Relaxed structures: CdTe/Zn0.25Mg0.75Te on CdTe(001)

Each layer is strained to the substrate's lattice, and an alloy is one quasirandom cell.

A superlattice of the two layers (Cd24Mg17Te48Zn7), relaxed in r2SCAN:
96
Lattice="9.232 0 0 0 9.232 0 0 0 37.9856" pbc="T T T"
Cd 4.582 4.622 0.742
Cd 0.033 4.621 0.792
Cd 0.033 9.228 0.8
Cd 4.585 9.228 0.78
Te 2.321 4.619 2.446
Te 6.91 4.618 2.374
Te 6.919 9.231 2.392
Te 2.315 9.23 2.462
Cd 6.922 2.313 4.036
Cd 6.922 6.92 4.038
Cd 2.315 2.312 4.081
Cd 2.314 6.92 4.085
Te 4.632 2.308 5.703
Te 9.222 2.309 5.696
Te 4.632 6.923 5.705
Te 9.221 6.923 5.698
Cd 4.623 0 7.345
Cd 9.23 0 7.341
Cd 4.623 4.616 7.344
Cd 9.23 4.615 7.341
Te 2.311 0 8.981
Te 6.927 0 8.99
Te 2.311 4.616 8.976
Te 6.927 4.616 8.985
Cd 2.317 2.311 10.624
Cd 6.925 2.311 10.627
Cd 2.316 6.921 10.624
Cd 6.925 6.921 10.627
Te 0.004 2.313 12.259
Te 4.622 2.32 12.273
Te 0.004 6.919 12.26
Te 4.622 6.912 12.273
Cd 4.627 0 13.897
Cd 9.23 0.001 13.889
Cd 4.626 4.616 13.941
Cd 9.231 4.616 13.908
Te 2.309 0.001 15.516
Te 6.932 0.001 15.541
Te 2.296 4.616 15.561
Te 6.946 4.616 15.585
Cd 2.289 2.288 17.179
Cd 6.952 2.288 17.212
Cd 2.285 6.945 17.176
Cd 6.955 6.945 17.212
Te 4.603 2.308 18.809
Te 4.602 6.926 18.801
Te 0.021 2.223 18.884
Te 0.023 7.022 18.881
Zn 0.032 0.009 20.387
Mg 0.031 4.625 20.351
Mg 4.581 4.621 20.359
Mg 4.589 9.229 20.354
Te 6.997 9.221 21.809
Te 6.924 4.629 21.86
Te 2.234 9.227 21.921
Te 2.301 4.621 21.979
Zn 2.281 2.291 23.375
Mg 6.932 2.298 23.368
Zn 2.281 6.939 23.392
Mg 6.934 6.936 23.411
Te 4.529 2.299 24.835
Te 0.07 2.308 24.866
Te 0.086 6.922 24.911
Te 4.516 6.931 24.879
Mg 4.563 0.019 26.442
Mg 4.555 4.595 26.449
Mg 0.045 0.019 26.454
Mg 0.044 4.594 26.462
Te 6.918 0 27.954
Te 6.921 4.612 27.979
Te 2.307 0.076 28.076
Te 2.294 4.528 28.107
Zn 2.286 2.282 29.582
Mg 6.928 2.291 29.553
Mg 2.296 6.935 29.566
Mg 6.94 6.937 29.552
Te 4.529 2.305 31.037
Te 0.077 2.234 31.092
Te 4.613 6.923 31.097
Te 0.009 7.006 31.154
Zn 0.041 0.024 32.62
Mg 4.574 0.015 32.629
Mg 0.045 4.607 32.622
Mg 4.564 4.599 32.632
Te 7.004 0.022 34.047
Te 6.924 4.6 34.11
Te 2.222 0.004 34.193
Te 2.298 4.614 34.267
Mg 6.938 6.943 35.615
Zn 2.279 2.287 35.657
Mg 6.937 2.294 35.654
Zn 2.279 6.947 35.651
Te 0.075 2.305 37.148
Te 4.528 2.29 37.101
Te 0.067 6.929 37.133
Te 4.537 6.945 37.084
